Relaxed crystal structures

GeSi (Pnma), relaxed in r2SCAN+rVV10:
{"group": "Pnma", "cell": {"a": 6.448, "b": 3.894, "c": 6.748}, "sites": [["Si", "4c", 0.0593, 0.25, 0.0805], ["Ge", "4c", 0.4327, 0.25, 0.0864]]}

KSb (Pnma), relaxed in r2SCAN:
{"group": "Pnma", "cell": {"a": 10.591, "b": 4.339, "c": 6.69}, "sites": [["K", "4c", 0.1886, 0.25, 0.1119], ["Sb", "4c", 0.0339, 0.25, 0.6312]]}

CsSb (Pnma), relaxed in r2SCAN+rVV10:
{"group": "Pnma", "cell": {"a": 11.283, "b": 4.508, "c": 7.147}, "sites": [["Cs", "4c", 0.1895, 0.25, 0.0966], ["Sb", "4c", 0.0264, 0.25, 0.6188]]}

NaSb (Pnma), relaxed in r2SCAN:
{"group": "Pnma", "cell": {"a": 9.851, "b": 4.17, "c": 5.681}, "sites": [["Na", "4c", 0.2206, 0.25, 0.135], ["Sb", "4c", 0.0138, 0.25, 0.6759]]}

HgS (Pnma), relaxed in r2SCAN+D4:
{"group": "Pnma", "cell": {"a": 7.222, "b": 6.447, "c": 4.282}, "sites": [["Hg", "4c", 0.1074, 0.25, 0.2414], ["S", "4c", 0.3525, 0.25, 0.6078]]}

HgSe (Pnma), relaxed in r2SCAN+rVV10:
{"group": "Pnma", "cell": {"a": 7.46, "b": 6.547, "c": 4.42}, "sites": [["Hg", "4c", 0.1075, 0.25, 0.2436], ["Se", "4c", 0.3537, 0.25, 0.6272]]}

HgTe (Pnma), relaxed in r2SCAN+rVV10:
{"group": "Pnma", "cell": {"a": 7.867, "b": 7.006, "c": 4.701}, "sites": [["Hg", "4c", 0.1069, 0.25, 0.2478], ["Te", "4c", 0.3553, 0.25, 0.6399]]}

HgSe (Pnma), relaxed in r2SCAN:
{"group": "Pnma", "cell": {"a": 7.444, "b": 6.786, "c": 4.575}, "sites": [["Hg", "4c", 0.1044, 0.25, 0.2402], ["Se", "4c", 0.3486, 0.25, 0.6118]]}
